Relaxed structures from a DFT study of Si on In's site at the P core of the 30° Shockley partial in InP (F-43m)

They can include metastable forms and reference structures, such as a clean host or a free molecule. Learned potentials proposed many of the starting structures, and made any amorphous part.

The defect in the dipole's cell (In287P288Si, charge -1), relaxed in r2SCAN:
576
Lattice="22.3452 -20.4671 0.9988 21.172 20.4671 -0.9253 0 0 16.707" pbc="T T T"
P 13.014 9.784 -0.405
In 27.553 7.229 -0.258
P 27.524 9.788 -0.257
In 15.44 10.629 -0.274
In 29.918 10.663 -0.346
P 17.897 6.385 -0.228
P 25.148 6.378 -0.196
In 20.315 7.228 -0.193
P 20.297 9.786 -0.207
In 22.712 10.639 -0.203
P 15.476 13.192 -0.248
P 22.73 13.197 -0.165
In 17.901 14.043 -0.17
In 25.14 14.058 -0.203
In 25.218 3.821 -0.137
P 17.978 16.6 -0.074
P 25.23 16.611 -0.142
In 20.405 17.469 -0.051
In 15.735 0.43 0.01
In 22.936 0.414 0.023
P 13.359 -0.424 0.107
P 11.02 -3.83 0.242
In 13.442 -2.963 0.215
In 27.995 -2.984 0.234
P 30.533 -7.237 0.393
In 11.128 -6.399 0.412
P 32.978 -3.745 0.369
In 32.953 -6.327 0.485
P 8.742 -7.26 0.622
In 6.467 -2.955 0.742
In 35.42 -2.929 0.852
P 6.509 -0.421 0.975
In 4.149 0.44 0.971
P 42.95 -0.441 1.12
In 40.562 0.426 1.18
P 35.618 -0.396 1.286
P 4.432 2.987 1.251
In 6.904 3.765 1.327
P 6.94 6.344 1.431
In 35.926 3.889 1.523
P 35.971 6.441 1.563
In 9.37 7.186 1.617
P 33.521 3.127 1.69
In 31.149 7.299 1.7
P 31.13 9.847 1.728
In 11.8 10.666 1.665
P 9.8 -0.532 1.788
P 11.89 2.923 1.752
P 14.249 6.381 1.767
P 28.766 6.392 1.825
P 16.663 9.788 1.824
In 26.315 10.629 1.84
In 14.289 3.818 1.854
In 28.827 3.83 1.886
P 21.524 6.373 1.903
In 16.67 7.228 1.851
In 23.935 7.222 1.892
P 23.907 9.778 1.883
In 19.084 10.637 1.88
P 19.11 13.196 1.919
P 26.31 13.182 1.879
In 21.528 14.053 1.932
P 31.263 -0.457 1.976
P 19.175 2.973 1.951
P 26.428 2.97 1.955
In 21.588 3.816 1.966
P 21.613 16.61 2.022
In 24.038 17.479 1.979
P 16.894 -0.422 2.146
P 24.174 -0.445 2.106
In 19.303 0.419 2.114
In 26.574 0.414 2.069
In 12.072 0.383 2.187
P 19.531 -17.481 2.304
In 21.941 -16.621 2.261
P 22.009 -14.061 2.343
In 21.994 -6.394 2.339
P 14.61 -3.816 2.341
P 21.921 -3.839 2.259
In 17.027 -2.974 2.265
In 24.336 -2.997 2.268
In 33.506 0.66 2.333
In 17.202 -13.189 2.4
In 24.428 -13.213 2.352
P 24.449 -10.653 2.377
P 17.202 -10.635 2.425
In 19.611 -9.792 2.377
In 26.874 -9.819 2.423
P 26.86 -7.257 2.387
P 19.581 -7.236 2.354
In 14.726 -6.369 2.423
P 29.233 -3.844 2.356
In 31.654 -2.955 2.393
In 12.353 -9.745 2.534
P 12.308 -7.176 2.539
In 29.282 -6.403 2.461
In 9.902 -2.921 2.488
P 31.734 -10.698 2.564
P 34.169 -7.223 2.601
In 7.537 -6.433 2.73
In 36.604 -6.401 2.828
P 7.57 -3.899 2.806
P 36.666 -3.841 2.921
In 39.116 -3.01 3.021
P 3.011 -0.428 3.09
In 7.885 0.409 3.075
P 39.366 -0.46 3.248
In 0.615 0.43 3.16
In 36.977 0.374 3.357
P 8.115 2.953 3.461
P 37.099 2.96 3.574
P 10.588 6.316 3.741
In 34.766 7.301 3.652
In 10.575 3.728 3.764
In 32.38 3.992 3.803
P 32.344 6.522 3.792
In 13.003 7.212 3.836
P 13.013 9.789 3.775
In 29.924 10.659 3.834
In 27.556 7.235 3.916
P 27.525 9.79 3.919
In 15.438 10.638 3.902
P 15.467 13.203 3.929
P 15.528 2.971 3.975
P 30.036 2.968 3.961
In 17.949 3.817 4.028
In 25.214 3.818 4.035
P 17.891 6.375 3.952
P 25.151 6.376 3.977
In 20.309 7.221 3.987
P 20.291 9.78 3.971
In 22.704 10.633 3.976
P 22.72 13.192 4.016
In 17.895 14.045 4.01
In 25.129 14.052 3.982
In 30.122 0.387 4.103
P 22.812 2.966 4.06
P 17.968 16.603 4.112
P 25.191 16.61 4.07
In 20.395 17.468 4.121
P 27.733 -0.455 4.193
P 20.561 -0.438 4.185
In 15.648 0.423 4.227
In 22.959 0.412 4.178
P 23.144 -17.477 4.342
In 25.572 -16.623 4.343
P 18.275 -3.833 4.345
In 20.686 -2.99 4.329
In 18.32 -16.628 4.401
P 25.639 -14.062 4.441
In 20.801 -13.21 4.435
P 23.209 -7.246 4.434
In 18.36 -6.386 4.435
P 25.561 -3.853 4.376
In 27.982 -2.999 4.418
P 13.228 -0.426 4.364
P 18.391 -14.064 4.475
In 28.072 -13.232 4.505
P 28.1 -10.662 4.522
P 20.815 -10.649 4.463
In 15.99 -9.783 4.514
In 23.231 -9.804 4.461
P 15.953 -7.231 4.492
In 25.631 -6.41 4.463
P 32.994 -3.733 4.543
In 13.447 -2.97 4.466
P 13.581 -10.615 4.592
In 30.526 -9.806 4.631
P 30.538 -7.229 4.569
In 11.107 -6.336 4.659
In 32.958 -6.317 4.659
P 11.036 -3.764 4.663
P 8.736 -7.262 4.804
In 6.432 -3.002 4.929
In 35.462 -2.972 5.022
P 6.657 -0.447 5.143
In 33.59 0.655 5.13
In 4.251 0.436 5.179
P 42.899 -0.439 5.293
In 40.506 0.427 5.373
P 4.437 2.991 5.437
P 35.833 -0.472 5.486
In 6.876 3.836 5.519
P 6.931 6.395 5.616
In 35.95 3.906 5.672
P 35.972 6.457 5.726
In 9.369 7.206 5.798
In 11.801 10.673 5.842
P 11.834 2.883 5.939
P 33.564 3.107 5.86
P 14.231 6.356 5.948
In 31.139 7.297 5.901
P 31.128 9.838 5.913
In 14.265 3.788 6.035
In 28.813 3.828 6.028
P 28.757 6.388 5.999
In 16.656 7.213 6.027
P 16.653 9.776 5.999
In 26.313 10.621 6.017
P 19.193 2.975 6.126
P 26.417 2.966 6.128
In 21.603 3.819 6.143
P 21.53 6.374 6.078
In 23.94 7.219 6.066
P 23.905 9.775 6.06
In 19.074 10.626 6.056
P 19.101 13.185 6.094
P 26.302 13.174 6.062
In 21.516 14.045 6.111
P 31.467 -0.384 6.18
P 21.581 16.602 6.202
In 23.99 17.479 6.172
P 24.146 -0.452 6.288
P 16.974 -0.437 6.265
In 19.363 0.423 6.26
In 26.535 0.41 6.265
In 21.932 -16.619 6.434
P 21.905 -3.84 6.433
In 17.087 -2.988 6.443
In 24.324 -3.003 6.444
P 19.519 -17.48 6.478
P 22.007 -14.059 6.517
In 24.426 -13.207 6.527
P 19.573 -7.234 6.527
In 21.987 -6.395 6.514
P 14.696 -3.857 6.519
P 29.26 -3.82 6.529
In 17.205 -13.183 6.571
P 17.197 -10.629 6.597
P 24.451 -10.647 6.552
In 19.608 -9.79 6.551
In 26.877 -9.81 6.602
P 26.87 -7.246 6.563
In 14.751 -6.407 6.593
In 29.294 -6.385 6.637
In 31.683 -2.909 6.569
In 12.093 0.389 6.553
P 31.734 -10.684 6.743
In 12.371 -9.814 6.696
P 12.352 -7.267 6.686
P 34.169 -7.218 6.778
In 7.531 -6.45 6.912
In 9.937 -3.1 6.933
In 36.604 -6.402 7.018
P 7.537 -3.909 7.015
P 36.659 -3.844 7.128
In 39.102 -2.993 7.208
P 2.984 -0.427 7.23
In 0.597 0.436 7.302
In 7.667 0.441 7.333
P 39.308 -0.438 7.459
In 36.917 0.458 7.602
P 8.088 2.964 7.625
P 9.93 -0.634 7.792
P 37.097 3.015 7.757
In 34.762 7.278 7.835
P 10.578 6.318 7.917
In 10.563 3.734 7.963
In 32.363 3.899 7.952
P 32.353 6.452 7.959
In 12.998 7.212 8.015
P 13.01 9.787 7.951
In 29.911 10.642 8.013
P 15.558 2.973 8.142
P 29.997 2.996 8.128
P 17.898 6.386 8.127
In 27.551 7.216 8.097
P 20.289 9.782 8.148
P 27.517 9.772 8.097
In 15.439 10.629 8.081
P 15.473 13.192 8.107
In 30.173 0.448 8.209
P 22.816 2.964 8.242
In 17.969 3.833 8.197
In 25.22 3.816 8.216
P 25.145 6.371 8.157
In 20.315 7.226 8.162
In 22.702 10.63 8.152
P 22.707 13.186 8.196
In 17.898 14.042 8.186
In 25.114 14.04 8.16
P 27.778 -0.44 8.34
P 17.974 16.6 8.284
P 25.144 16.593 8.253
In 20.4 17.468 8.312
P 20.554 -0.437 8.374
In 15.858 0.437 8.368
In 22.952 0.41 8.368
P 23.133 -17.473 8.517
In 25.559 -16.615 8.523
P 18.284 -3.838 8.548
P 25.57 -3.845 8.547
In 20.692 -2.989 8.516
P 13.524 -0.489 8.47
In 18.331 -16.616 8.582
P 25.633 -14.056 8.617
In 20.802 -13.205 8.612
P 20.817 -10.645 8.637
In 23.233 -9.8 8.638
P 23.211 -7.241 8.608
In 18.362 -6.392 8.618
In 25.634 -6.404 8.639
In 13.54 -3.041 8.64
In 27.992 -2.986 8.585
P 18.392 -14.054 8.65
In 28.064 -13.223 8.701
P 28.095 -10.656 8.707
In 15.986 -9.798 8.697
P 15.956 -7.243 8.683
P 30.533 -7.229 8.748
P 32.98 -3.742 8.722
P 13.576 -10.634 8.787
In 30.523 -9.805 8.813
In 11.176 -6.556 8.831
In 32.954 -6.323 8.839
P 11.217 -4.043 8.897
P 8.742 -7.286 8.978
In 6.363 -2.998 9.111
In 35.424 -2.927 9.203
P 6.402 -0.448 9.331
In 4.066 0.461 9.383
P 42.934 -0.44 9.465
In 40.549 0.427 9.526
P 35.62 -0.393 9.634
P 4.408 3 9.621
In 6.87 3.81 9.714
P 6.927 6.374 9.803
In 35.926 3.887 9.872
P 35.968 6.44 9.911
P 9.978 -0.64 10.046
P 33.521 3.125 10.043
In 9.365 7.194 9.985
In 11.798 10.668 10.022
P 11.898 2.915 10.087
P 14.249 6.379 10.12
In 31.147 7.278 10.054
P 31.134 9.822 10.081
In 14.307 3.818 10.202
In 28.825 3.821 10.241
P 28.762 6.382 10.181
In 16.671 7.227 10.206
In 23.94 7.224 10.245
P 16.661 9.786 10.18
P 23.91 9.78 10.237
In 19.081 10.634 10.237
In 26.317 10.629 10.191
P 26.317 13.183 10.231
P 31.262 -0.457 10.331
P 19.191 2.975 10.304
P 26.426 2.966 10.31
In 21.6 3.822 10.319
P 21.53 6.378 10.256
P 19.103 13.193 10.277
In 21.518 14.049 10.296
In 26.573 0.411 10.424
P 21.591 16.605 10.396
In 24.01 17.475 10.38
P 16.993 -0.438 10.491
P 24.173 -0.445 10.463
In 12.262 0.398 10.48
In 19.377 0.425 10.466
In 21.933 -16.616 10.616
P 21.923 -3.838 10.611
In 17.087 -2.99 10.646
In 24.338 -2.997 10.62
P 19.523 -17.479 10.657
P 22.004 -14.057 10.696
In 24.423 -13.21 10.709
P 24.445 -10.65 10.731
In 19.61 -9.794 10.729
P 26.857 -7.255 10.744
P 19.581 -7.238 10.706
In 21.994 -6.394 10.691
P 29.23 -3.842 10.709
In 31.653 -2.955 10.746
In 33.507 0.658 10.686
In 17.201 -13.192 10.752
P 17.2 -10.638 10.777
In 26.871 -9.817 10.79
In 14.761 -6.416 10.788
In 29.28 -6.401 10.817
P 14.69 -3.866 10.759
P 31.731 -10.693 10.922
In 12.38 -9.835 10.911
P 12.369 -7.29 10.941
In 9.968 -3.089 10.919
P 34.167 -7.222 10.956
In 7.545 -6.429 11.075
In 36.602 -6.401 11.184
P 7.567 -3.883 11.152
P 36.663 -3.841 11.276
In 7.819 0.369 11.32
In 39.111 -3.009 11.377
P 2.931 -0.434 11.466
In 0.557 0.438 11.521
P 39.362 -0.458 11.6
In 36.973 0.374 11.709
P 8.149 2.899 11.775
P 37.094 2.96 11.928
In 34.775 7.271 12.02
In 10.604 3.701 12.132
P 10.59 6.294 12.089
P 32.346 6.513 12.149
P 13.011 9.781 12.128
In 32.38 3.984 12.159
In 13.002 7.204 12.193
In 29.925 10.637 12.182
P 15.543 2.967 12.321
P 30.035 2.965 12.317
P 17.898 6.38 12.305
P 25.151 6.378 12.332
In 20.315 7.228 12.341
In 27.555 7.232 12.271
P 20.299 9.786 12.325
P 27.523 9.787 12.272
In 15.435 10.634 12.258
In 22.714 10.641 12.331
P 15.463 13.199 12.285
In 25.146 14.067 12.333
P 22.815 2.969 12.417
In 17.96 3.823 12.378
In 25.216 3.82 12.391
P 22.736 13.2 12.371
In 17.889 14.043 12.368
P 25.252 16.621 12.436
In 15.748 0.421 12.542
In 22.97 0.416 12.543
In 30.121 0.384 12.459
P 17.955 16.6 12.472
In 20.379 17.467 12.489
P 13.363 -0.456 12.621
P 27.731 -0.455 12.55
P 20.575 -0.435 12.564
P 23.128 -17.472 12.701
In 25.557 -16.613 12.718
P 25.56 -3.85 12.731
P 18.312 -3.839 12.728
In 20.714 -2.987 12.695
In 18.314 -16.627 12.755
P 18.387 -14.063 12.83
P 25.631 -14.055 12.8
In 20.797 -13.208 12.79
P 20.812 -10.648 12.818
In 23.228 -9.802 12.817
P 23.207 -7.244 12.789
In 18.378 -6.393 12.799
In 25.629 -6.407 12.82
In 13.463 -2.996 12.838
In 27.981 -2.999 12.773
In 28.071 -13.245 12.896
P 28.098 -10.672 12.888
In 16.001 -9.799 12.88
P 15.976 -7.248 12.869
P 30.535 -7.231 12.924
P 32.991 -3.734 12.897
P 13.6 -10.652 12.98
In 30.523 -9.808 12.992
In 11.142 -6.449 13.027
In 32.955 -6.319 13.015
P 8.745 -7.284 13.14
P 11.032 -3.879 13.15
In 6.488 -2.92 13.275
In 35.459 -2.972 13.376
P 6.626 -0.388 13.476
In 4.231 0.43 13.51
In 33.591 0.651 13.485
P 42.874 -0.44 13.663
In 40.487 0.428 13.735
P 35.835 -0.473 13.842
P 4.441 2.984 13.788
In 6.92 3.722 13.89
In 35.951 3.897 14.034
P 6.948 6.313 13.975
P 35.976 6.447 14.098
P 33.564 3.103 14.217
In 9.369 7.18 14.152
In 11.797 10.664 14.196
P 11.848 2.829 14.279
P 14.233 6.341 14.297
In 31.141 7.296 14.256
P 31.131 9.839 14.267
P 9.846 -0.926 14.418
In 14.258 3.766 14.383
In 28.814 3.83 14.384
P 21.538 6.384 14.433
P 28.758 6.39 14.354
In 16.654 7.208 14.38
In 23.949 7.237 14.421
P 16.655 9.773 14.352
P 23.928 9.798 14.413
In 19.077 10.626 14.41
In 26.338 10.658 14.369
P 19.107 13.186 14.447
P 26.357 13.223 14.406
P 31.467 -0.386 14.534
P 19.193 2.98 14.482
P 26.418 2.968 14.484
In 21.604 3.826 14.498
In 21.523 14.048 14.463
In 24.012 17.482 14.515
P 16.957 -0.428 14.647
In 19.351 0.428 14.631
In 26.536 0.413 14.624
P 21.597 16.604 14.553
P 24.146 -0.448 14.655
In 12.065 0.272 14.709
P 19.51 -17.479 14.834
In 21.923 -16.617 14.794
P 21.917 -3.838 14.801
In 17.096 -2.977 14.801
In 24.332 -2.999 14.805
P 22.001 -14.057 14.873
In 17.207 -13.188 14.932
In 24.42 -13.205 14.887
P 24.448 -10.645 14.908
In 19.612 -9.791 14.912
P 19.58 -7.236 14.894
P 26.869 -7.246 14.919
In 21.992 -6.393 14.874
P 14.705 -3.849 14.889
P 29.259 -3.821 14.883
In 31.682 -2.911 14.924
P 17.203 -10.633 14.966
In 26.876 -9.811 14.961
In 14.763 -6.402 14.955
In 29.293 -6.386 14.992
P 31.732 -10.704 15.095
In 12.379 -9.829 15.072
P 12.373 -7.284 15.077
P 34.165 -7.225 15.131
Si 9.955 -3.058 15.052
In 7.598 -6.397 15.244
P 7.792 -3.819 15.303
In 36.599 -6.405 15.373
P 36.652 -3.847 15.483
In 39.093 -2.994 15.566
P 2.978 -0.428 15.571
In 8 0.254 15.727
In 0.598 0.438 15.658
P 39.305 -0.441 15.825
In 36.915 0.454 15.964
P 8.171 2.847 15.988
P 37.098 3.01 16.118
In 34.762 7.284 16.201
In 10.599 3.712 16.313
In 32.365 3.903 16.308
P 10.593 6.302 16.263
P 32.354 6.458 16.316
In 13.004 7.208 16.363
P 15.541 2.976 16.498
P 29.999 2.999 16.482
In 30.176 0.45 16.563
P 22.813 2.968 16.597
In 17.954 3.828 16.55
P 20.533 -0.432 16.747
P 27.782 -0.439 16.696
P 23.14 -17.472 16.867
In 18.33 -16.618 16.941
In 25.57 -16.619 16.872
P 18.279 -3.829 16.908
P 25.574 -3.843 16.905
In 20.689 -2.985 16.876
P 18.394 -14.057 17.01
P 25.637 -14.059 16.968
In 20.803 -13.206 16.971
In 28.078 -13.249 17.041
P 20.82 -10.646 16.996
In 23.235 -9.8 16.994
P 23.216 -7.242 16.966
In 18.361 -6.384 16.978
In 25.636 -6.401 16.993
P 28.1 -10.676 17.054
In 15.987 -9.786 17.057
P 15.954 -7.231 17.051
P 13.579 -10.627 17.164
In 30.524 -9.814 17.162
